Relaxed surfaces of Rh5Ge3 (R-3m)

Miller indices refer to the conventional cell with roughly a = 4.1 Å, c = 25.2 Å. A slab's termination, or an adsorbate's site, needn't be the most stable one. Unless it was free, the lattice is the bulk crystal's, which may come from another functional.

A (0001) slab (3 Ge and 5 Rh atoms), relaxed in RPBE with the first 4 atoms held:
8
Lattice="4.1207 0 0 -2.0603 3.5686 0 0 0 21.1921" pbc="T T F"
Rh 0 0 5.953
Ge 0 2.379 6.72
Rh 2.06 1.19 7.549
Rh 0 2.379 9.319
Ge 2.06 1.19 9.983
Rh 0 0 11.038
Ge 0 2.379 12.17
Rh 2.06 1.19 12.598

A (0001) slab with C added as an adsorbate (1 C, 9 Ge and 15 Rh atoms), relaxed in RPBE with the first 15 atoms held:
25
Lattice="0 7.1372 0 -6.181 3.5686 0 0 0 21.1921" pbc="T T F"
Rh -2.06 1.19 6.104
Rh -4.121 4.758 6.104
Rh 0 4.758 6.104
Ge -4.121 2.379 6.526
Ge 0 2.379 6.526
Ge -2.06 5.948 6.526
Rh 0 0 7.66
Rh -2.06 3.569 7.66
Rh -4.121 7.137 7.66
Ge -2.06 1.19 8.723
Ge -4.121 4.758 8.723
Ge 0 4.758 8.723
Rh -4.121 2.379 9.373
Rh 0 2.379 9.373
Rh -2.06 5.948 9.373
Rh -2.025 1.169 11.153
Rh -0.058 4.688 11.212
Rh -4.089 4.843 11.212
Ge -4.413 2.548 11.851
Ge -6.118 5.946 11.975
Ge -2.027 5.894 11.975
Rh -2.109 3.337 12.827
Rh -3.945 7.295 12.827
Rh -0.141 0.082 12.856
C -2.8 1.617 13.061
